Relaxed structures from a DFT study of these cases:
- the reaction butanal → C4H8O* (in which the surface's Si-N bond parts) on amorphous Si3N4 with 4.3 NH2 and 4.3 NH per nm²
- the reaction NH2* + butanal → N=C4H8* + H2O on amorphous Si3N4 with 4.3 NH2 and 4.3 NH per nm²
- the reaction N-H* + butanal → N-(butanal·H)* on amorphous Si3N4 with 4.3 NH2 and 4.3 NH per nm²
- butanal adsorbed on amorphous Si3N4 with 4.3 NH2 and 4.3 NH per nm²

They can include metastable forms and reference structures, such as a clean host or a free molecule. Learned potentials proposed many of the starting structures, and made any amorphous part.

A slab (C4H36N46OSi31), relaxed in r2SCAN+rVV10 with the first 39 atoms held:
118
Lattice="10.7284 0 0 0.5929 10.8538 0 0 0 30" pbc="T T F"
H 2.188 4.547 6
H 5.754 2.33 6.18
H 10.494 4.26 6.169
H 3.997 7.335 6.398
H 6.981 8.052 6.418
H 3.483 2.948 6.589
H 6.258 10.457 6.727
H 5.228 4.858 6.786
Si 1.007 4.578 6.898
H 1.956 8.568 7.009
H 10.335 1.802 7.178
N 3.734 6.919 7.282
Si 5.192 1.868 7.478
N 3.711 2.662 7.536
N 8.811 6.255 7.483
H 2.967 10.382 7.474
N 5.474 0.144 7.553
H 8.732 0.884 7.606
H 11.187 8.916 7.608
N 0.959 6.191 7.706
Si 7.428 7.49 7.714
N 8.138 0.096 7.828
Si 4.791 5.75 7.882
Si 2.231 7.385 7.867
N 10.335 8.554 8.019
N 1.193 3.546 8.276
Si 10.277 6.88 8.401
N 3.258 10.443 8.433
Si 10.619 2.415 8.501
N 6.178 6.616 8.522
Si 6.696 0.455 8.708
N 6.376 2.136 8.84
Si 2.89 3.427 8.774
Si 9.291 9.658 8.783
Si 8.696 4.95 8.914
N 7.897 8.588 8.904
N 9.094 3.269 8.985
N 3.942 4.813 9.137
N 2.371 7.853 9.543
Si 2.242 0.808 9.603
N 0.531 1.131 9.578
Si 3.453 9.271 9.654
Si 7.496 3.031 9.83
N 9.793 5.964 9.782
N 7.276 4.742 9.895
N 3.078 2.259 9.988
Si 6.64 8.916 10.035
N 4.967 8.686 10.05
Si 6.421 6.201 10.213
N 7.123 10.529 10.344
N 9.696 10.468 10.331
Si 3.91 5.098 10.815
N 3.349 10.589 10.837
Si 10.577 0.202 10.954
Si 1.946 7.075 11.096
N 7.015 7.596 11.094
N 2.279 5.342 11.243
N 5.003 6.282 11.213
N 7.784 2.454 11.445
Si 10.007 5.771 11.446
Si 8.447 10.318 11.506
Si 3.658 2.456 11.603
N 4.636 3.797 11.591
Si 4.695 7.923 11.631
N 11.088 7.067 11.733
N 10.493 4.13 11.81
N 1.02 9.678 11.792
N 4.739 1.254 12.199
N 3.029 7.924 12.152
Si 4.385 10.69 12.201
N 10.483 1.373 12.269
Si 9.418 2.777 12.258
Si 1.422 4.282 12.348
N 8.929 8.85 12.36
Si 6.457 1.758 12.526
H 5.102 4.024 12.463
N 8.727 6.049 12.545
Si 10.616 8.572 12.459
N 2.226 2.745 12.556
Si 7.869 7.514 12.564
N 5.241 9.256 12.656
N 7.41 0.392 12.888
H 8.437 5.265 13.117
Si 1.23 1.51 13.23
Si 2.199 9.145 13.154
N 2.345 0.041 13.394
H 4.947 9.032 13.61
H 7.867 10.665 13.703
N 6.173 2.836 13.822
N 8.983 3.236 13.882
N 1.344 4.919 13.972
H 0.882 5.821 14.02
N 6.955 7.413 14.019
N 0.722 8.687 13.965
H 6.904 3.42 14.198
H 9.77 3.681 14.342
H 5.371 2.716 14.416
H 2.256 5.034 14.403
H 6.553 8.232 14.443
H 8.66 2.472 14.465
O 3.251 9.054 14.593
H 7.346 6.812 14.73
H 5.39 10.819 14.729
H 0.731 8.061 14.756
C 3.258 10.437 14.814
N 0.922 1.954 14.852
H 0.992 2.952 15.022
H 0.129 1.557 15.333
C 3.948 0.137 15.399
H 3.824 1.224 15.483
H 2.429 10.739 15.46
H 4.9 9.302 16.669
H 6.987 10.715 16.709
C 4.843 10.39 16.765
C 5.542 0.085 17.356
H 4.006 10.594 17.44
H 5.492 1.171 17.467
H 6.343 10.511 18.338

A slab (C4H36N46OSi31), relaxed in r2SCAN+rVV10 with the first 39 atoms held:
118
Lattice="10.7284 0 0 0.5929 10.8538 0 0 0 30" pbc="T T F"
H 2.188 4.547 6
H 5.754 2.33 6.18
H 10.494 4.26 6.169
H 3.997 7.335 6.398
H 6.981 8.052 6.418
H 3.483 2.948 6.589
H 6.258 10.457 6.727
H 5.228 4.858 6.786
Si 1.007 4.578 6.898
H 1.956 8.568 7.009
H 10.335 1.802 7.178
N 3.734 6.919 7.282
Si 5.192 1.868 7.478
N 3.711 2.662 7.536
N 8.811 6.255 7.483
H 2.967 10.382 7.474
N 5.474 0.144 7.553
H 8.732 0.884 7.606
H 11.187 8.916 7.608
N 0.959 6.191 7.706
Si 7.428 7.49 7.714
N 8.138 0.096 7.828
Si 4.791 5.75 7.882
Si 2.231 7.385 7.867
N 10.335 8.554 8.019
N 1.193 3.546 8.276
Si 10.277 6.88 8.401
N 3.258 10.443 8.433
Si 10.619 2.415 8.501
N 6.178 6.616 8.522
Si 6.696 0.455 8.708
N 6.376 2.136 8.84
Si 2.89 3.427 8.774
Si 9.291 9.658 8.783
Si 8.696 4.95 8.914
N 7.897 8.588 8.904
N 9.094 3.269 8.985
N 3.942 4.813 9.137
N 2.371 7.853 9.543
Si 2.238 0.798 9.614
N 0.525 1.116 9.594
Si 3.468 9.266 9.631
Si 7.501 3.029 9.833
N 9.796 5.986 9.79
N 7.272 4.739 9.885
N 3.065 2.262 10.001
N 4.98 8.669 9.964
Si 6.634 8.934 10.014
Si 6.398 6.183 10.202
N 7.133 10.541 10.322
N 9.725 10.452 10.345
Si 3.893 5.099 10.82
N 3.356 10.552 10.819
Si 10.563 0.225 11.018
Si 1.964 7.098 11.123
N 6.922 7.603 11.104
N 4.986 6.279 11.214
N 2.281 5.367 11.298
N 7.813 2.462 11.448
Si 10.027 5.777 11.448
Si 8.435 10.328 11.485
Si 3.655 2.471 11.62
N 4.635 3.81 11.588
Si 4.771 7.953 11.573
N 10.509 4.148 11.802
N 11.111 7.083 11.81
N 3.087 8.018 12.08
N 0.878 9.699 12.093
N 4.769 1.287 12.189
Si 4.393 10.739 12.235
N 10.529 1.413 12.28
Si 9.457 2.791 12.266
N 8.855 8.831 12.256
Si 1.423 4.272 12.395
Si 6.478 1.775 12.522
H 5.105 4.027 12.462
N 8.679 6.033 12.471
Si 7.84 7.503 12.528
N 2.241 2.751 12.605
Si 10.486 8.499 12.586
N 5.266 9.309 12.565
N 7.418 0.391 12.878
Si 2.32 9.331 12.98
H 8.534 5.344 13.198
N 2.424 0.049 13.314
Si 1.314 1.417 13.27
H 5.751 9.158 13.444
H 7.867 10.66 13.691
N 6.225 2.888 13.802
N 9.079 3.215 13.917
N 1.247 4.871 14.019
N 6.999 7.623 14.039
H 0.803 5.777 14.127
H 7.037 3.347 14.196
O 10.398 8.265 14.235
H 9.841 3.76 14.314
H 6.385 6.861 14.298
H 8.891 2.422 14.52
H 5.501 2.684 14.473
H 2.234 7.549 14.456
N 1.992 8.533 14.481
H 2.06 4.81 14.617
H 7.641 7.798 14.804
N 0.856 1.553 14.919
C 0.717 8.74 15.099
H 0.415 2.398 15.246
H 0.571 9.821 15.234
H 1.591 1.276 15.555
H 0.842 6.973 16.291
H 9.22 7.677 16.434
C 0.6 8.035 16.435
C 9.956 8.165 17.079
H 1.369 8.451 17.094
H 9.677 9.224 17.121
H 10.173 6.498 18.449
C 9.906 7.558 18.474
H 8.911 7.639 18.913
H 10.609 8.058 19.144

A slab (C4H36N46OSi31), relaxed in r2SCAN+rVV10 with the first 39 atoms held:
118
Lattice="10.7284 0 0 0.5929 10.8538 0 0 0 30" pbc="T T F"
H 2.188 4.547 6
H 5.754 2.33 6.18
H 10.494 4.26 6.169
H 3.997 7.335 6.398
H 6.981 8.052 6.418
H 3.483 2.948 6.589
H 6.258 10.457 6.727
H 5.228 4.858 6.786
Si 1.007 4.578 6.898
H 1.956 8.568 7.009
H 10.335 1.802 7.178
N 3.734 6.919 7.282
Si 5.192 1.868 7.478
N 3.711 2.662 7.536
N 8.811 6.255 7.483
H 2.967 10.382 7.474
N 5.474 0.144 7.553
H 8.732 0.884 7.606
H 11.187 8.916 7.608
N 0.959 6.191 7.706
Si 7.428 7.49 7.714
N 8.138 0.096 7.828
Si 4.791 5.75 7.882
Si 2.231 7.385 7.867
N 10.335 8.554 8.019
N 1.193 3.546 8.276
Si 10.277 6.88 8.401
N 3.258 10.443 8.433
Si 10.619 2.415 8.501
N 6.178 6.616 8.522
Si 6.696 0.455 8.708
N 6.376 2.136 8.84
Si 2.89 3.427 8.774
Si 9.291 9.658 8.783
Si 8.696 4.95 8.914
N 7.897 8.588 8.904
N 9.094 3.269 8.985
N 3.942 4.813 9.137
N 2.371 7.853 9.543
Si 2.248 0.794 9.613
N 0.527 1.137 9.568
Si 3.473 9.262 9.638
Si 7.494 3.033 9.841
N 9.797 5.969 9.787
N 7.274 4.748 9.892
N 3.07 2.258 9.99
N 4.974 8.639 9.997
Si 6.625 8.924 10.009
Si 6.412 6.203 10.217
N 7.097 10.528 10.344
N 9.645 10.502 10.313
Si 3.92 5.085 10.826
N 3.388 10.561 10.813
Si 10.516 0.262 10.907
Si 1.993 7.072 11.113
N 6.973 7.629 11.127
N 5.005 6.277 11.239
N 2.301 5.344 11.278
Si 10.051 5.742 11.444
N 7.778 2.47 11.463
Si 8.423 10.291 11.497
Si 3.638 2.437 11.616
N 4.628 3.776 11.602
Si 4.766 7.95 11.633
N 0.947 9.678 11.639
N 10.531 4.109 11.81
N 0.403 7.042 11.765
N 3.07 8.019 12.143
N 4.718 1.245 12.221
N 10.445 1.35 12.28
Si 9.426 2.786 12.27
Si 4.323 10.701 12.279
Si 1.465 4.253 12.394
Si 10.635 8.549 12.43
N 8.957 8.823 12.356
Si 6.424 1.747 12.513
H 5.059 4.002 12.494
N 8.733 6.011 12.503
N 2.205 2.677 12.57
Si 7.902 7.476 12.561
N 5.223 9.282 12.696
H 6.188 9.583 12.817
N 7.241 0.274 12.859
Si 2.132 9.354 12.858
Si 1.24 1.397 13.244
H 8.551 5.269 13.172
N 2.91 10.828 13.335
H 7.725 0.169 13.742
N 6.205 2.819 13.824
N 9.011 3.237 13.901
N 0.854 8.769 13.894
N 1.586 4.944 13.964
H 1.224 5.875 14.105
N 7.046 7.432 14.054
H 6.968 3.378 14.176
H 6.238 8.025 14.189
H 9.853 3.561 14.37
H 6.838 6.504 14.396
H 8.659 2.473 14.47
H 5.474 2.638 14.492
H 0.989 8.051 14.592
H 1.373 4.334 14.743
N 0.761 1.827 14.841
H 10.629 1.389 15.159
H 6.713 10.37 15.202
H 1.486 1.658 15.528
O 8.778 0.534 15.571
H 8.242 8.569 15.87
C 9.409 10.287 16.085
H 10.39 9.814 16.29
C 6.874 10.2 16.27
H 5.675 8.397 16.415
C 8.209 9.497 16.465
H 4.759 9.887 16.633
H 6.323 0.339 16.729
C 5.713 9.401 16.844
H 8.355 9.169 17.504
H 5.806 9.291 17.927

A slab (C4H36N46OSi31), relaxed in r2SCAN+rVV10 with the first 39 atoms held:
118
Lattice="10.7284 0 0 0.5929 10.8538 0 0 0 30" pbc="T T F"
H 2.188 4.547 6
H 5.754 2.33 6.18
H 10.494 4.26 6.169
H 3.997 7.335 6.398
H 6.981 8.052 6.418
H 3.483 2.948 6.589
H 6.258 10.457 6.727
H 5.228 4.858 6.786
Si 1.007 4.578 6.898
H 1.956 8.568 7.009
H 10.335 1.802 7.178
N 3.734 6.919 7.282
Si 5.192 1.868 7.478
N 3.711 2.662 7.536
N 8.811 6.255 7.483
H 2.967 10.382 7.474
N 5.474 0.144 7.553
H 8.732 0.884 7.606
H 11.187 8.916 7.608
N 0.959 6.191 7.706
Si 7.428 7.49 7.714
N 8.138 0.096 7.828
Si 4.791 5.75 7.882
Si 2.231 7.385 7.867
N 10.335 8.554 8.019
N 1.193 3.546 8.276
Si 10.277 6.88 8.401
N 3.258 10.443 8.433
Si 10.619 2.415 8.501
N 6.178 6.616 8.522
Si 6.696 0.455 8.708
N 6.376 2.136 8.84
Si 2.89 3.427 8.774
Si 9.291 9.658 8.783
Si 8.696 4.95 8.914
N 7.897 8.588 8.904
N 9.094 3.269 8.985
N 3.942 4.813 9.137
N 2.371 7.853 9.543
Si 2.265 0.796 9.618
N 0.543 1.142 9.563
Si 3.485 9.261 9.63
Si 7.494 3.031 9.839
N 9.801 5.963 9.786
N 7.275 4.743 9.893
N 3.08 2.266 10.004
N 4.979 8.628 9.996
Si 6.636 8.919 10.037
Si 6.422 6.202 10.216
N 7.102 10.531 10.341
N 9.646 10.527 10.31
Si 3.92 5.094 10.821
N 3.423 10.558 10.81
Si 10.523 0.275 10.896
Si 1.969 7.068 11.099
N 7.022 7.596 11.108
N 5.006 6.285 11.234
N 2.296 5.345 11.274
Si 10.036 5.745 11.447
N 7.781 2.463 11.46
Si 8.426 10.335 11.504
Si 3.656 2.451 11.63
N 4.637 3.8 11.625
Si 4.711 7.942 11.616
N 0.963 9.689 11.609
N 10.526 4.11 11.814
N 0.387 7.052 11.756
N 3.036 7.998 12.134
N 4.737 1.264 12.236
N 10.477 1.363 12.269
Si 9.422 2.779 12.275
Si 4.375 10.704 12.265
Si 1.456 4.258 12.379
Si 10.639 8.575 12.411
N 8.967 8.859 12.353
Si 6.447 1.766 12.548
H 4.995 4.106 12.523
N 8.735 6.031 12.518
Si 7.92 7.514 12.547
N 2.226 2.703 12.595
N 5.248 9.275 12.599
Si 2.144 9.369 12.831
N 7.379 0.378 12.887
Si 1.262 1.401 13.227
H 8.574 5.313 13.218
N 2.936 10.836 13.318
H 5.833 9.137 13.417
H 7.885 10.683 13.73
N 6.214 2.753 13.932
N 8.986 3.242 13.888
N 0.861 8.803 13.871
N 1.539 4.988 13.957
H 1.094 5.897 14.011
N 7.05 7.675 14.033
H 6.736 3.605 14.069
H 6.338 6.977 14.243
H 5.264 2.859 14.251
H 8.405 2.59 14.402
H 9.821 3.408 14.44
O 4.924 5.528 14.544
H 0.98 8.101 14.587
H 1.183 4.385 14.691
H 3.747 8.004 14.748
N 0.764 1.826 14.834
H 7.65 7.787 14.84
H 10.674 1.312 15.139
C 4.044 5.373 15.364
H 1.496 1.666 15.516
H 3.65 4.358 15.573
C 3.927 7.867 15.818
H 5.01 7.942 15.943
H 2.381 6.371 16.179
C 3.473 6.471 16.208
H 3.588 9.946 16.304
H 2.155 8.945 16.469
C 3.238 8.962 16.619
H 3.744 6.235 17.249
H 3.431 8.855 17.69

A slab (C4H36N46OSi31), relaxed in r2SCAN+rVV10 with the first 39 atoms held:
118
Lattice="10.7284 0 0 0.5929 10.8538 0 0 0 30" pbc="T T F"
H 2.188 4.547 6
H 5.754 2.33 6.18
H 10.494 4.26 6.169
H 3.997 7.335 6.398
H 6.981 8.052 6.418
H 3.483 2.948 6.589
H 6.258 10.457 6.727
H 5.228 4.858 6.786
Si 1.007 4.578 6.898
H 1.956 8.568 7.009
H 10.335 1.802 7.178
N 3.734 6.919 7.282
Si 5.192 1.868 7.478
N 3.711 2.662 7.536
N 8.811 6.255 7.483
H 2.967 10.382 7.474
N 5.474 0.144 7.553
H 8.732 0.884 7.606
H 11.187 8.916 7.608
N 0.959 6.191 7.706
Si 7.428 7.49 7.714
N 8.138 0.096 7.828
Si 4.791 5.75 7.882
Si 2.231 7.385 7.867
N 10.335 8.554 8.019
N 1.193 3.546 8.276
Si 10.277 6.88 8.401
N 3.258 10.443 8.433
Si 10.619 2.415 8.501
N 6.178 6.616 8.522
Si 6.696 0.455 8.708
N 6.376 2.136 8.84
Si 2.89 3.427 8.774
Si 9.291 9.658 8.783
Si 8.696 4.95 8.914
N 7.897 8.588 8.904
N 9.094 3.269 8.985
N 3.942 4.813 9.137
N 2.371 7.853 9.543
Si 2.236 0.797 9.614
N 0.523 1.118 9.599
Si 3.467 9.265 9.632
Si 7.499 3.03 9.833
N 9.8 5.982 9.793
N 7.272 4.74 9.884
N 3.064 2.262 10
N 4.981 8.67 9.962
Si 6.634 8.934 10.013
Si 6.397 6.183 10.203
N 7.132 10.54 10.322
N 9.722 10.452 10.345
Si 3.889 5.105 10.817
N 3.354 10.552 10.819
Si 10.558 0.224 11.018
Si 1.963 7.1 11.121
N 6.924 7.604 11.104
N 4.986 6.281 11.214
N 2.274 5.371 11.277
N 7.807 2.463 11.449
Si 10.033 5.773 11.455
Si 8.433 10.326 11.486
Si 3.655 2.471 11.617
N 4.631 3.813 11.584
Si 4.77 7.954 11.571
N 10.523 4.146 11.823
N 0.386 7.083 11.821
N 3.088 8.026 12.068
N 0.877 9.701 12.092
N 4.766 1.285 12.183
Si 4.389 10.739 12.236
N 10.514 1.41 12.288
Si 9.449 2.803 12.265
N 8.857 8.83 12.257
Si 1.451 4.296 12.411
Si 6.471 1.775 12.521
H 5.081 4.044 12.463
N 8.681 6.031 12.473
Si 7.842 7.5 12.528
N 2.246 2.752 12.609
Si 10.488 8.501 12.592
N 5.261 9.31 12.568
N 7.412 0.391 12.879
Si 2.322 9.33 12.976
Si 1.307 1.432 13.247
H 8.557 5.342 13.208
N 2.416 0.057 13.315
H 5.763 9.162 13.437
H 7.838 10.652 13.681
N 6.198 2.857 13.816
N 9.016 3.233 13.9
N 1.476 5.007 13.99
N 6.997 7.63 14.035
H 6.917 3.46 14.184
H 0.819 5.758 14.163
O 10.392 8.293 14.245
H 6.34 6.9 14.282
H 8.598 2.48 14.435
H 5.384 2.757 14.399
H 9.841 3.546 14.402
H 2.242 7.518 14.418
N 1.997 8.502 14.459
H 1.451 4.336 14.747
H 7.637 7.77 14.809
N 0.807 1.784 14.867
H 10.616 1.453 15.119
C 0.739 8.701 15.105
H 0.612 9.78 15.293
H 1.469 1.484 15.571
H 0.858 6.89 16.224
H 9.245 7.647 16.435
C 0.634 7.947 16.416
C 10.006 8.075 17.093
H 1.424 8.321 17.075
H 9.756 9.136 17.205
H 10.195 6.322 18.354
C 9.965 7.386 18.45
H 8.982 7.473 18.916
H 10.698 7.82 19.133

A slab (C4H36N46OSi31), relaxed in r2SCAN+rVV10 with the first 39 atoms held:
118
Lattice="10.7284 0 0 0.5929 10.8538 0 0 0 30" pbc="T T F"
H 2.188 4.547 6
H 5.754 2.33 6.18
H 10.494 4.26 6.169
H 3.997 7.335 6.398
H 6.981 8.052 6.418
H 3.483 2.948 6.589
H 6.258 10.457 6.727
H 5.228 4.858 6.786
Si 1.007 4.578 6.898
H 1.956 8.568 7.009
H 10.335 1.802 7.178
N 3.734 6.919 7.282
Si 5.192 1.868 7.478
N 3.711 2.662 7.536
N 8.811 6.255 7.483
H 2.967 10.382 7.474
N 5.474 0.144 7.553
H 8.732 0.884 7.606
H 11.187 8.916 7.608
N 0.959 6.191 7.706
Si 7.428 7.49 7.714
N 8.138 0.096 7.828
Si 4.791 5.75 7.882
Si 2.231 7.385 7.867
N 10.335 8.554 8.019
N 1.193 3.546 8.276
Si 10.277 6.88 8.401
N 3.258 10.443 8.433
Si 10.619 2.415 8.501
N 6.178 6.616 8.522
Si 6.696 0.455 8.708
N 6.376 2.136 8.84
Si 2.89 3.427 8.774
Si 9.291 9.658 8.783
Si 8.696 4.95 8.914
N 7.897 8.588 8.904
N 9.094 3.269 8.985
N 3.942 4.813 9.137
N 2.371 7.853 9.543
Si 2.257 0.797 9.612
N 0.537 1.138 9.559
Si 3.484 9.261 9.632
Si 7.499 3.028 9.839
N 9.798 5.966 9.786
N 7.276 4.74 9.895
N 3.072 2.262 9.999
N 4.981 8.643 10.025
Si 6.644 8.913 10.041
Si 6.424 6.2 10.216
N 7.1 10.53 10.344
N 9.643 10.53 10.316
Si 3.921 5.092 10.823
N 3.412 10.562 10.806
Si 10.527 0.27 10.899
Si 1.962 7.062 11.107
N 7.037 7.587 11.093
N 5.008 6.282 11.234
N 2.297 5.338 11.287
Si 10.017 5.753 11.448
N 7.796 2.456 11.46
Si 8.421 10.342 11.511
Si 3.66 2.452 11.619
N 4.643 3.791 11.594
Si 4.716 7.934 11.63
N 0.956 9.674 11.603
N 10.506 4.118 11.812
N 11.103 7.051 11.766
N 4.741 1.265 12.229
N 3.037 7.982 12.151
Si 4.383 10.702 12.243
N 10.507 1.354 12.276
Si 9.442 2.757 12.278
Si 1.429 4.244 12.376
Si 10.62 8.577 12.421
N 8.942 8.86 12.36
Si 6.453 1.77 12.542
H 5.105 4.007 12.475
N 8.721 6.031 12.531
N 2.234 2.712 12.59
Si 7.89 7.511 12.565
N 5.281 9.273 12.602
Si 2.138 9.357 12.82
N 7.393 0.394 12.905
H 8.502 5.278 13.173
Si 1.303 1.402 13.262
N 2.949 10.809 13.312
H 5.393 9.134 13.599
H 7.789 10.669 13.711
N 6.193 2.894 13.812
N 9.042 3.205 13.916
N 0.856 8.813 13.873
N 1.316 4.853 14.009
N 6.998 7.481 14.038
H 0.902 5.777 14.072
H 6.998 3.372 14.194
H 9.833 3.677 14.343
H 8.784 2.422 14.506
H 5.504 2.645 14.506
H 2.204 4.877 14.498
H 7.164 6.689 14.641
H 0.968 8.108 14.588
H 6.864 8.312 14.595
N 0.995 1.776 14.91
H 3.757 8.055 14.993
H 0.873 2.761 15.111
O 5.623 10.348 15.332
H 0.301 1.223 15.393
H 3.62 0.875 15.765
C 4.527 10.668 15.754
H 2.544 10.01 15.987
C 3.822 8.244 16.071
C 3.537 9.712 16.341
H 4.854 8.016 16.351
H 3.057 6.275 16.583
H 1.823 7.538 16.561
C 2.864 7.324 16.816
H 3.533 9.918 17.424
H 2.961 7.447 17.897

A slab (H28N46Si31), relaxed in r2SCAN+rVV10 with the first 39 atoms held:
105
Lattice="10.7284 0 0 0.5929 10.8538 0 0 0 30" pbc="T T F"
H 2.188 4.547 6
H 5.754 2.33 6.18
H 10.494 4.26 6.169
H 3.997 7.335 6.398
H 6.981 8.052 6.418
H 3.483 2.948 6.589
H 6.258 10.457 6.727
H 5.228 4.858 6.786
Si 1.007 4.578 6.898
H 1.956 8.568 7.009
H 10.335 1.802 7.178
N 3.734 6.919 7.282
Si 5.192 1.868 7.478
N 3.711 2.662 7.536
N 8.811 6.255 7.483
H 2.967 10.382 7.474
N 5.474 0.144 7.553
H 8.732 0.884 7.606
H 11.187 8.916 7.608
N 0.959 6.191 7.706
Si 7.428 7.49 7.714
N 8.138 0.096 7.828
Si 4.791 5.75 7.882
Si 2.231 7.385 7.867
N 10.335 8.554 8.019
N 1.193 3.546 8.276
Si 10.277 6.88 8.401
N 3.258 10.443 8.433
Si 10.619 2.415 8.501
N 6.178 6.616 8.522
Si 6.696 0.455 8.708
N 6.376 2.136 8.84
Si 2.89 3.427 8.774
Si 9.291 9.658 8.783
Si 8.696 4.95 8.914
N 7.897 8.588 8.904
N 9.094 3.269 8.985
N 3.942 4.813 9.137
N 2.371 7.853 9.543
Si 2.262 0.796 9.616
N 0.541 1.135 9.556
Si 3.484 9.262 9.63
Si 7.498 3.028 9.839
N 9.795 5.968 9.783
N 7.276 4.741 9.897
N 3.081 2.26 9.997
N 4.979 8.627 9.997
Si 6.637 8.919 10.038
Si 6.422 6.199 10.214
N 7.104 10.532 10.345
N 9.65 10.519 10.316
Si 3.922 5.09 10.826
N 3.424 10.561 10.811
Si 10.533 0.266 10.9
Si 1.965 7.063 11.102
N 7.029 7.591 11.101
N 5.011 6.282 11.247
N 2.298 5.337 11.283
Si 10.029 5.747 11.438
N 7.793 2.455 11.458
Si 8.429 10.336 11.509
Si 3.653 2.448 11.624
N 4.639 3.788 11.6
Si 4.703 7.944 11.613
N 0.964 9.676 11.613
N 10.508 4.113 11.79
N 11.108 7.047 11.755
N 3.036 7.986 12.143
N 4.739 1.269 12.25
N 10.5 1.358 12.264
Si 9.445 2.757 12.273
Si 4.373 10.705 12.27
Si 1.427 4.236 12.366
Si 10.637 8.57 12.422
N 8.96 8.858 12.371
Si 6.456 1.77 12.544
H 5.113 4.002 12.474
N 8.737 6.034 12.524
Si 7.915 7.513 12.542
N 2.218 2.701 12.575
N 5.259 9.277 12.587
Si 2.141 9.356 12.841
N 7.389 0.383 12.897
H 8.501 5.301 13.18
Si 1.28 1.389 13.266
N 2.94 10.816 13.327
H 5.771 9.123 13.449
H 7.898 10.683 13.736
N 6.227 2.892 13.822
N 9.084 3.184 13.923
N 0.861 8.79 13.872
N 1.305 4.841 13.998
N 7.025 7.634 14.032
H 0.953 5.79 14.061
H 7.061 3.314 14.214
H 6.376 6.882 14.231
H 9.845 3.742 14.3
H 8.975 2.376 14.528
H 5.514 2.682 14.504
H 2.172 4.791 14.519
H 0.965 8.122 14.621
H 7.617 7.763 14.844
N 0.859 1.665 14.907
H 0.778 2.624 15.212
H 1.421 1.135 15.557

A slab (C4H36N46OSi31), relaxed in r2SCAN+rVV10 with the first 39 atoms held:
118
Lattice="10.7284 0 0 0.5929 10.8538 0 0 0 30" pbc="T T F"
H 2.188 4.547 6
H 5.754 2.33 6.18
H 10.494 4.26 6.169
H 3.997 7.335 6.398
H 6.981 8.052 6.418
H 3.483 2.948 6.589
H 6.258 10.457 6.727
H 5.228 4.858 6.786
Si 1.007 4.578 6.898
H 1.956 8.568 7.009
H 10.335 1.802 7.178
N 3.734 6.919 7.282
Si 5.192 1.868 7.478
N 3.711 2.662 7.536
N 8.811 6.255 7.483
H 2.967 10.382 7.474
N 5.474 0.144 7.553
H 8.732 0.884 7.606
H 11.187 8.916 7.608
N 0.959 6.191 7.706
Si 7.428 7.49 7.714
N 8.138 0.096 7.828
Si 4.791 5.75 7.882
Si 2.231 7.385 7.867
N 10.335 8.554 8.019
N 1.193 3.546 8.276
Si 10.277 6.88 8.401
N 3.258 10.443 8.433
Si 10.619 2.415 8.501
N 6.178 6.616 8.522
Si 6.696 0.455 8.708
N 6.376 2.136 8.84
Si 2.89 3.427 8.774
Si 9.291 9.658 8.783
Si 8.696 4.95 8.914
N 7.897 8.588 8.904
N 9.094 3.269 8.985
N 3.942 4.813 9.137
N 2.371 7.853 9.543
Si 2.27 0.8 9.617
N 0.539 1.132 9.554
Si 3.48 9.259 9.626
Si 7.479 3.045 9.834
N 9.807 5.959 9.781
N 7.284 4.755 9.906
N 3.071 2.262 10.005
N 4.98 8.641 9.995
Si 6.635 8.922 10.036
Si 6.411 6.212 10.208
N 7.107 10.533 10.34
N 9.646 10.522 10.312
N 3.41 10.552 10.81
Si 10.535 0.252 10.879
Si 3.977 5.017 10.862
Si 1.986 7.034 11.101
N 7.029 7.597 11.103
N 4.999 6.295 11.207
N 2.325 5.318 11.287
Si 10.028 5.752 11.439
N 7.784 2.507 11.479
Si 8.426 10.332 11.5
Si 3.706 2.501 11.628
Si 4.704 7.939 11.608
N 0.963 9.676 11.61
N 4.722 3.782 11.675
N 10.513 4.109 11.792
N 0.388 7.036 11.767
N 3.036 7.98 12.142
N 4.738 1.258 12.234
Si 9.46 2.749 12.181
N 10.49 1.352 12.25
Si 4.374 10.706 12.253
Si 1.449 4.246 12.373
Si 10.65 8.566 12.421
N 8.975 8.864 12.372
Si 6.42 1.781 12.541
Si 7.918 7.533 12.546
N 2.233 2.71 12.591
N 8.753 6.039 12.554
N 5.254 9.278 12.583
H 5.538 4.569 12.795
H 8.104 5.289 12.784
Si 2.153 9.357 12.824
N 7.384 0.395 12.873
Si 1.296 1.401 13.217
N 2.936 10.828 13.317
H 5.733 9.099 13.461
O 6.038 4.806 13.659
H 7.877 10.673 13.697
N 9.119 3.111 13.946
N 0.875 8.8 13.876
N 1.313 4.873 13.995
H 0.883 5.79 14.031
N 7.015 7.643 14.025
N 6.439 2.562 14.13
H 9.287 4.102 14.121
H 8.117 2.876 14.214
H 6.47 6.795 14.185
H 4.585 3.553 14.359
H 9.847 2.581 14.492
C 5.663 3.756 14.498
H 2.213 4.943 14.459
H 1.011 8.093 14.585
N 0.717 1.776 14.825
H 6.24 1.822 14.801
H 7.619 7.778 14.828
H 1.289 2.458 15.309
H 0.627 0.947 15.402
H 4.93 6.048 15.703
C 5.918 4.154 15.942
H 6.952 4.517 16.016
H 3.934 4.805 16.428
C 4.947 5.225 16.424
H 5.842 3.271 16.587
C 5.289 5.751 17.81
H 6.282 6.207 17.82
H 4.573 6.506 18.14
H 5.291 4.946 18.549
